Relaxed structures: Zn0.6875Cd0.3125Se/Zn0.8125Cd0.125Mg0.0625Se on Zn0.75Cd0.25Se(001)

Each layer is strained to the substrate's lattice, and an alloy is one quasirandom cell.

Bulk Zn0.8125Cd0.125Mg0.0625Se, strained in its (001) plane (2 Cd, 1 Mg, 16 Se and 13 Zn atoms), relaxed in r2SCAN+rVV10:
32
Lattice="8.1515 0 0 0 8.1515 0 0 0 11.3362" pbc="T T T"
Zn 0.034 0.027 0.695
Zn 4.039 0.034 0.695
Zn 0.041 4.046 0.695
Cd 4.039 4.055 0.696
Se 6.11 0.107 2.026
Se 2.037 0.008 2.143
Se 6.223 3.967 2.126
Se 1.934 4.075 2.243
Zn 2.022 2.016 3.573
Zn 6.132 2.011 3.572
Zn 2.017 6.14 3.578
Cd 6.123 6.141 3.571
Se 4.07 2.036 4.944
Se 0.008 2.023 4.973
Se 0.1 6.118 5.087
Se 3.967 6.113 5.061
Zn 0.025 0.031 6.39
Zn 4.045 0.034 6.384
Zn 0.028 4.037 6.396
Zn 4.047 4.039 6.391
Se 6.12 0.057 7.711
Se 6.114 4.015 7.74
Se 2.025 0.012 7.792
Se 2.037 4.065 7.822
Zn 2.017 2.021 9.182
Zn 6.14 2.02 9.17
Zn 2.015 6.133 9.188
Mg 6.142 6.13 9.178
Se 4.072 1.937 10.502
Se 0.014 2.037 10.598
Se 4.021 6.227 10.576
Se 0.061 6.111 10.68

A superlattice of the two layers (10 Cd, 1 Mg, 48 Se and 37 Zn atoms), relaxed in r2SCAN:
96
Lattice="8.1515 0 0 0 8.1515 0 0 0 34.4933" pbc="T T T"
Zn 0.019 0.021 0.814
Cd 4.072 0.027 0.794
Zn 0.014 4.057 0.817
Zn 4.061 4.054 0.809
Se 2.039 4.057 2.23
Se 6.113 4.084 2.209
Se 1.933 0.012 2.3
Se 6.23 8.145 2.281
Zn 2.005 2.044 3.645
Zn 6.152 2.048 3.618
Zn 2.007 6.103 3.626
Zn 6.156 6.107 3.653
Se 4.081 1.946 4.937
Se 4.064 6.217 4.965
Se -0.001 2.053 5.056
Se 0.025 6.1 5.087
Zn 0.023 0.02 6.459
Zn 4.051 0.024 6.451
Zn 0.023 4.058 6.462
Cd 4.041 4.068 6.472
Se 6.111 0.003 7.798
Se 2.038 0.113 7.904
Se 6.228 4.077 7.891
Se 1.913 3.973 7.998
Zn 1.993 2.03 9.481
Cd 6.152 2.017 9.495
Cd 1.998 6.141 9.47
Cd 6.165 6.139 9.484
Se 3.965 2.14 10.946
Se 0.106 2.02 11.075
Se 4.08 6.004 11.054
Se 0.008 6.121 11.182
Zn 0.026 0.021 12.505
Cd 4.069 0.027 12.503
Zn 0.021 4.048 12.505
Zn 4.058 4.046 12.503
Se 2.038 4.073 13.927
Se 6.118 4.052 13.896
Se 6.238 0.011 13.977
Se 1.928 8.143 14.005
Zn 2.003 2.046 15.321
Zn 6.163 2.046 15.335
Zn 2.001 6.096 15.348
Zn 6.161 6.097 15.315
Se 4.069 1.94 16.624
Se 4.087 6.213 16.646
Se 0.023 2.059 16.766
Se 8.149 6.085 16.789
Zn 0.021 0.012 18.146
Zn 4.053 0.017 18.131
Cd 4.05 4.066 18.147
Zn 0.024 4.057 18.192
Se 6.107 0.104 19.491
Se 6.208 3.966 19.615
Se 2.042 8.14 19.582
Se 1.944 4.086 19.705
Zn 2.023 2.009 21.02
Cd 6.116 6.145 21.047
Zn 6.127 2.004 21.051
Zn 2.018 6.14 21.056
Se 0.013 2.018 22.441
Se 4.061 2.03 22.418
Se 3.965 6.113 22.541
Se 0.098 6.118 22.561
Zn 0.025 0.029 23.87
Zn 4.044 0.032 23.866
Zn 0.028 4.035 23.872
Zn 4.044 4.036 23.869
Se 6.118 0.046 25.195
Se 6.112 4.013 25.221
Se 2.025 0.009 25.273
Se 2.036 4.066 25.304
Zn 2.02 2.019 26.663
Zn 6.134 2.013 26.651
Zn 2.017 6.134 26.678
Mg 6.133 6.122 26.669
Se 4.069 1.936 27.996
Se 0.012 2.027 28.074
Se 4.019 6.228 28.077
Se 0.057 6.121 28.16
Zn 0.033 0.03 29.531
Zn 4.036 0.038 29.54
Zn 0.039 4.045 29.491
Cd 4.032 4.053 29.536
Se 6.114 0.113 30.874
Se 6.239 3.972 30.932
Se 2.03 0.017 31.001
Se 1.905 4.067 31.06
Zn 1.996 2.036 32.436
Zn 6.161 2.037 32.404
Zn 1.984 6.121 32.408
Cd 6.15 6.13 32.401
Se 4.09 2.15 33.741
Se 3.964 6.003 33.832
Se 8.144 2.027 33.881
Se 0.098 6.125 33.968
